Relaxed structures from a DFT study of interstitial H in SnO2 (P42/mnm)

They can include metastable forms and reference structures, such as a clean host or a free molecule. Learned potentials proposed many of the starting structures, and made any amorphous part.

A periodic cell (HO80Sn40, charge +1), relaxed in HSE06:
121
Lattice="9.5091 -4.7546 -6.3757 -4.7546 -9.5091 6.3757 -9.5091 4.7546 -6.3757" pbc="T T T"
O 0.911 -0.935 -11.144
O 1.459 -3.299 -9.564
O -1.593 -1.251 -9.564
H -2.211 -0.49 -9.563
O -3.238 1.343 -9.564
O -3.831 -5.669 -7.97
O -0.911 -3.78 -7.992
O 3.841 -3.834 -7.97
Sn 2.389 -2.384 -7.973
O -3.844 -0.941 -7.988
O 0.911 -0.935 -7.985
O -5.677 0.932 -7.962
Sn -2.443 -2.441 -7.911
Sn -4.757 -9.505 -6.371
O -3.287 -8.048 -6.365
O -1.45 -6.176 -6.399
O 3.299 -6.213 -6.375
Sn -4.778 -4.777 -6.368
Sn 4.754 -4.762 -6.378
Sn 0.012 -4.733 -6.379
O 1.46 -3.286 -6.379
O 6.219 -3.321 -6.366
O -6.21 -1.458 -6.378
O -1.478 -1.455 -6.392
Sn -4.755 -0.007 -6.375
O -3.29 1.434 -6.387
O -8.049 1.469 -6.374
O -3.318 -3.327 -6.334
O -5.648 -8.582 -4.758
O -0.904 -8.569 -4.787
O 3.845 -8.581 -4.782
Sn 7.066 -7.195 -4.842
Sn -7.133 -7.138 -4.78
Sn -2.332 -7.089 -4.799
Sn 2.366 -7.14 -4.788
O -3.838 -5.687 -4.779
O 0.924 -5.672 -4.789
O 5.665 -5.695 -4.765
O -5.688 -3.845 -4.778
O -0.908 -3.815 -4.786
O 3.832 -3.823 -4.791
Sn -7.132 -2.377 -4.781
Sn -2.37 -2.371 -4.769
Sn 2.376 -2.359 -4.785
O -8.588 -0.909 -4.785
O -3.834 -0.929 -4.784
O 0.913 -0.917 -4.788
O -5.668 0.921 -4.782
Sn -7.12 2.371 -4.78
O -1.467 -10.947 -3.189
Sn 0.001 -9.505 -3.188
Sn 4.739 -9.526 -3.188
Sn -4.606 -9.419 -3.189
O 1.461 -8.062 -3.188
O 6.233 -8.055 -3.189
O -3.215 -8.007 -3.188
O -6.221 -6.22 -3.189
O -1.435 -6.175 -3.189
O 3.274 -6.214 -3.189
Sn -4.755 -4.757 -3.188
Sn 4.682 -4.751 -3.188
Sn -9.51 -4.747 -3.189
Sn 0.021 -4.738 -3.188
O -8.061 -3.29 -3.188
O -3.295 -3.302 -3.189
O 1.472 -3.292 -3.188
O -6.214 -1.456 -3.189
O -10.969 -1.445 -3.189
O -1.452 -1.444 -3.188
Sn -9.502 -0.007 -3.188
Sn -4.755 -0.009 -3.188
O -3.3 1.442 -3.188
Sn 2.364 -11.898 -1.595
O 0.915 -10.44 -1.594
O -5.648 -8.582 -1.619
O -0.904 -8.569 -1.59
O 3.845 -8.58 -1.595
Sn -7.133 -7.139 -1.597
Sn -2.332 -7.089 -1.578
Sn 2.366 -7.14 -1.589
O -8.598 -5.698 -1.604
O -3.838 -5.687 -1.598
O 0.924 -5.671 -1.588
O -10.428 -3.83 -1.593
O -5.688 -3.845 -1.6
O -0.908 -3.815 -1.591
Sn -11.888 -2.379 -1.596
Sn -7.132 -2.377 -1.596
Sn -2.371 -2.372 -1.608
Sn 2.376 -2.359 -1.591
O -8.588 -0.909 -1.591
O -3.834 -0.929 -1.593
O 0.913 -0.917 -1.589
O -1.461 -10.956 -0.006
O 3.287 -10.978 -0.002
Sn -4.757 -9.505 -0.006
Sn 0.002 -9.513 0.002
O 1.46 -8.062 0.007
O -3.287 -8.048 -0.012
O -10.97 -6.201 0.005
O -6.222 -6.223 0
O -1.451 -6.176 0.022
Sn -9.507 -4.758 -0.003
Sn -4.778 -4.778 -0.009
Sn 0.012 -4.733 0.002
O -8.049 -3.308 -0.008
O -3.318 -3.327 -0.043
O -1.478 -1.455 0.015
O 0.911 -10.453 1.603
O -5.678 -8.587 1.586
O -0.919 -8.584 1.592
Sn -7.145 -7.143 1.594
Sn -2.379 -7.134 1.595
O -8.594 -5.685 1.593
O -3.832 -5.669 1.593
O -0.911 -3.78 1.615
O -1.457 -10.957 3.187
Sn -4.756 -9.498 3.187
O -3.3 -8.05 3.187
O -6.219 -6.22 3.187
O -5.678 -8.587 4.788

A periodic cell (HO80Sn40, charge +1), relaxed in DD-r2SCAN (24.3% exact exchange):
121
Lattice="9.4416 -4.7208 -6.343 -4.7208 -9.4416 6.343 -9.4416 4.7208 -6.343" pbc="T T T"
O 0.902 -0.938 -11.086
O 1.445 -3.285 -9.514
O -1.581 -1.25 -9.514
H -2.194 -0.493 -9.514
O -3.223 1.331 -9.514
O -0.908 -3.758 -7.951
O -3.805 -5.637 -7.928
O 3.81 -3.811 -7.929
Sn -2.428 -2.43 -7.87
Sn 2.369 -2.373 -7.931
O -3.817 -0.941 -7.947
O 0.903 -0.937 -7.943
O -5.641 0.921 -7.92
O -1.442 -6.137 -6.366
O -1.468 -1.448 -6.358
O -3.271 1.416 -6.353
O -3.269 -8 -6.331
O 3.275 -6.173 -6.341
Sn -4.746 -4.749 -6.335
Sn 0.009 -4.706 -6.345
Sn 4.718 -4.734 -6.344
Sn 9.436 -4.724 -6.337
O -3.298 -3.311 -6.301
O 1.446 -3.271 -6.345
O 6.171 -3.305 -6.332
O -6.166 -1.452 -6.344
Sn -4.723 -0.014 -6.342
Sn -0.006 -0.003 -6.348
O -7.996 1.45 -6.34
O -0.902 -8.512 -4.762
O 3.814 -8.524 -4.757
Sn 7.014 -7.151 -4.815
Sn -7.085 -7.094 -4.755
Sn 2.347 -7.096 -4.762
Sn -2.319 -7.045 -4.773
O -3.811 -5.655 -4.754
O 0.916 -5.64 -4.764
O -5.652 -3.822 -4.752
O -0.906 -3.792 -4.761
O 3.801 -3.799 -4.766
Sn -7.084 -2.367 -4.756
Sn 2.357 -2.348 -4.76
O -8.527 -0.912 -4.76
O -3.807 -0.931 -4.759
O 0.905 -0.919 -4.763
O -5.632 0.91 -4.757
Sn -7.072 2.348 -4.755
O -5.614 -8.527 -4.732
O 5.625 -5.662 -4.738
Sn -2.356 -2.361 -4.743
O -1.459 -10.873 -3.171
Sn 4.704 -9.463 -3.171
Sn -4.578 -9.362 -3.171
Sn -0.002 -9.444 -3.171
O -3.197 -7.959 -3.171
O 1.447 -8.014 -3.171
O 6.184 -8.006 -3.171
O -6.177 -6.18 -3.171
O 3.25 -6.174 -3.171
O -1.426 -6.135 -3.171
Sn -9.445 -4.719 -3.171
Sn -4.724 -4.73 -3.171
Sn 0.018 -4.711 -3.171
Sn 4.646 -4.722 -3.171
O -8.008 -3.275 -3.171
O -3.276 -3.287 -3.171
O 1.458 -3.277 -3.171
O -10.892 -1.439 -3.171
O -6.17 -1.45 -3.171
O -1.443 -1.438 -3.171
Sn -9.436 -0.014 -3.171
Sn -4.724 -0.016 -3.171
O -3.281 1.424 -3.171
Sn 2.345 -11.82 -1.586
O 0.907 -10.374 -1.585
O -5.614 -8.527 -1.611
O -0.902 -8.512 -1.581
O 3.814 -8.524 -1.586
Sn -7.085 -7.094 -1.588
Sn 2.347 -7.096 -1.58
Sn -2.319 -7.045 -1.57
O -8.538 -5.665 -1.594
O -3.811 -5.655 -1.589
O 0.916 -5.64 -1.579
O -10.359 -3.807 -1.584
O -5.652 -3.822 -1.59
O -0.906 -3.792 -1.582
Sn -11.807 -2.368 -1.587
Sn -7.084 -2.367 -1.587
Sn -2.356 -2.361 -1.599
Sn 2.357 -2.348 -1.582
O -8.527 -0.912 -1.582
O -3.807 -0.931 -1.584
O 0.905 -0.919 -1.58
O -1.452 -10.882 -0.006
O 3.263 -10.904 -0.001
Sn 0 -9.451 0.002
O -3.269 -8 -0.012
O 1.446 -8.014 0.007
O -10.893 -6.161 0.006
O -6.179 -6.184 0.001
O -1.442 -6.137 0.023
Sn -9.442 -4.73 -0.002
Sn -4.746 -4.749 -0.008
Sn 0.009 -4.706 0.003
O -7.996 -3.293 -0.007
O -3.298 -3.311 -0.042
O -1.468 -1.448 0.016
O 0.904 -10.386 1.595
O -5.642 -8.531 1.579
O -0.917 -8.528 1.584
Sn -7.097 -7.099 1.587
Sn -2.365 -7.089 1.587
O -8.534 -5.653 1.585
O -3.805 -5.637 1.585
O -0.908 -3.758 1.608
O -1.448 -10.883 3.172
Sn -4.725 -9.437 3.172
O -3.282 -8.001 3.172
O -6.175 -6.18 3.172
O -5.642 -8.531 4.764

A periodic cell (HO80Sn40, charge +1), relaxed in r2SCAN:
121
Lattice="9.5192 -4.7596 -6.4013 -4.7596 -9.5192 6.4013 -9.5192 4.7596 -6.4013" pbc="T T T"
O 0.908 -0.947 -11.188
O 1.459 -3.312 -9.602
O -1.597 -1.257 -9.602
H -2.216 -0.491 -9.602
O -3.242 1.333 -9.602
O -3.837 -5.682 -8
O -0.912 -3.787 -8.024
O 3.843 -3.842 -8.001
Sn 2.389 -2.393 -8.004
O -3.852 -0.95 -8.02
O 0.908 -0.947 -8.015
O -5.685 0.93 -7.992
Sn -2.448 -2.449 -7.943
O -3.294 -8.065 -6.389
O -1.455 -6.187 -6.425
O 3.3 -6.224 -6.4
Sn -4.785 -4.788 -6.393
Sn 4.757 -4.774 -6.403
Sn 9.514 -4.762 -6.396
Sn 0.009 -4.744 -6.404
O -3.323 -3.339 -6.358
O 1.459 -3.298 -6.403
O 6.224 -3.333 -6.391
O -6.219 -1.465 -6.402
O -1.482 -1.459 -6.417
Sn -4.762 -0.014 -6.4
Sn -0.005 -0.003 -6.407
O -3.295 1.427 -6.412
O -8.06 1.462 -6.399
Sn 7.071 -7.209 -4.859
O -5.656 -8.595 -4.776
O -0.908 -8.582 -4.806
O 3.847 -8.593 -4.801
Sn -7.143 -7.152 -4.799
Sn 2.366 -7.154 -4.806
Sn -2.338 -7.103 -4.817
O -3.845 -5.702 -4.797
O 0.922 -5.686 -4.808
O 5.667 -5.71 -4.782
O -5.697 -3.854 -4.796
O -0.911 -3.823 -4.804
O 3.834 -3.83 -4.81
Sn -7.142 -2.386 -4.8
Sn -2.375 -2.38 -4.787
Sn 2.376 -2.367 -4.804
O -8.599 -0.919 -4.804
O -3.84 -0.939 -4.802
O 0.911 -0.926 -4.806
O -5.676 0.918 -4.801
Sn -7.13 2.367 -4.798
O -1.472 -10.962 -3.201
Sn -0.002 -9.521 -3.2
Sn 4.742 -9.541 -3.2
Sn -4.615 -9.439 -3.2
O 1.46 -8.08 -3.2
O 6.237 -8.073 -3.2
O -3.22 -8.025 -3.2
O -6.23 -6.23 -3.201
O -1.439 -6.185 -3.2
O 3.274 -6.225 -3.2
Sn -9.523 -4.758 -3.2
Sn -4.762 -4.768 -3.2
Sn 4.682 -4.761 -3.201
Sn 0.019 -4.75 -3.2
O -8.073 -3.301 -3.2
O -3.301 -3.313 -3.2
O 1.472 -3.304 -3.2
O -10.983 -1.451 -3.201
O -6.223 -1.462 -3.201
O -1.456 -1.45 -3.2
Sn -9.514 -0.014 -3.2
Sn -4.762 -0.016 -3.2
O -3.306 1.435 -3.2
Sn 2.364 -11.917 -1.601
O 0.913 -10.459 -1.599
O -5.656 -8.595 -1.625
O -0.908 -8.582 -1.595
O 3.847 -8.593 -1.6
Sn -7.143 -7.152 -1.602
Sn 2.366 -7.154 -1.594
Sn -2.338 -7.103 -1.584
O -8.61 -5.713 -1.61
O -3.845 -5.702 -1.603
O 0.922 -5.686 -1.593
O -5.697 -3.854 -1.605
O -10.442 -3.839 -1.598
O -0.911 -3.823 -1.597
Sn -11.904 -2.388 -1.601
Sn -7.142 -2.386 -1.601
Sn -2.375 -2.38 -1.614
Sn 2.376 -2.367 -1.597
O -8.599 -0.919 -1.597
O -3.84 -0.939 -1.599
O 0.911 -0.926 -1.594
O -1.465 -10.971 -0.006
O 3.288 -10.994 -0.001
Sn 0 -9.529 0.003
O -3.294 -8.065 -0.012
O 1.459 -8.08 0.008
O -10.984 -6.212 0.006
O -6.231 -6.234 0.001
O -1.455 -6.187 0.024
Sn -9.52 -4.77 -0.002
Sn -4.785 -4.788 -0.008
Sn 0.009 -4.744 0.003
O -8.06 -3.32 -0.007
O -3.323 -3.339 -0.043
O -1.482 -1.459 0.016
O 0.909 -10.472 1.61
O -5.686 -8.601 1.594
O -0.923 -8.598 1.599
Sn -7.155 -7.157 1.601
Sn -2.384 -7.148 1.602
O -8.606 -5.7 1.6
O -3.837 -5.682 1.6
O -0.912 -3.787 1.623
O -1.461 -10.973 3.201
Sn -4.764 -9.515 3.201
O -3.307 -8.067 3.201
O -6.228 -6.231 3.201
O -5.686 -8.601 4.808
